Relaxed point defects in Ba3N21Ti14 (P3)

Each is one defect in a periodic cell, named by the atoms that it adds and removes. Nearby atoms may have rearranged, and its site needn't be the most stable one. Unless it was free, the lattice is the bulk crystal's, which may come from another functional.

One interstitial H atom (Ba3HN21Ti14), relaxed in r2SCAN with the lattice free:
39
Lattice="7.9868 0 -0.0001 3.9933 -6.9168 -0.0003 0.0001 -0.0004 -8.9222" pbc="T T T"
N 0.007 -0.007 -6.884
N 9.139 -5.953 -6.752
N 6.264 -4.942 -6.752
N 3.44 -3.956 -6.757
N 8.578 -2.958 -6.752
N 5.705 -1.975 -6.757
N 2.857 -1.005 -6.757
Ti 5.711 -6.596 -5.872
Ti 10.848 -5.605 -5.872
Ti 7.994 -4.618 -5.928
Ti 7.421 -1.652 -5.872
Ti 5.155 -3.597 -5.821
Ti 2.31 -2.67 -5.82
Ti 4.536 -0.67 -5.821
N 7.411 -6.265 -4.516
N 4.579 -5.301 -4.509
N 9.711 -4.299 -4.516
N 6.859 -3.29 -4.516
N 4 -2.312 -4.51
N 1.123 -1.319 -4.508
N 6.299 -0.317 -4.509
Ti 9.19 -5.965 -3.251
Ti 6.229 -4.981 -3.251
Ti 8.562 -2.908 -3.251
Ti 3.396 -3.949 -3.181
Ti 5.72 -2.017 -3.181
Ti 2.885 -0.971 -3.181
Ti 0.007 -0.007 -3.153
N 7.994 -4.618 -2.264
N 5.138 -3.639 -2.31
N 2.282 -2.634 -2.31
N 4.581 -0.664 -2.31
N 5.71 -6.576 -2.216
N 10.832 -5.617 -2.216
N 7.44 -1.661 -2.216
H 7.993 -4.617 -1.246
Ba 4.807 -4.833 -0.035
Ba 1.415 -1.751 -0.035
Ba 5.78 -0.353 -0.035
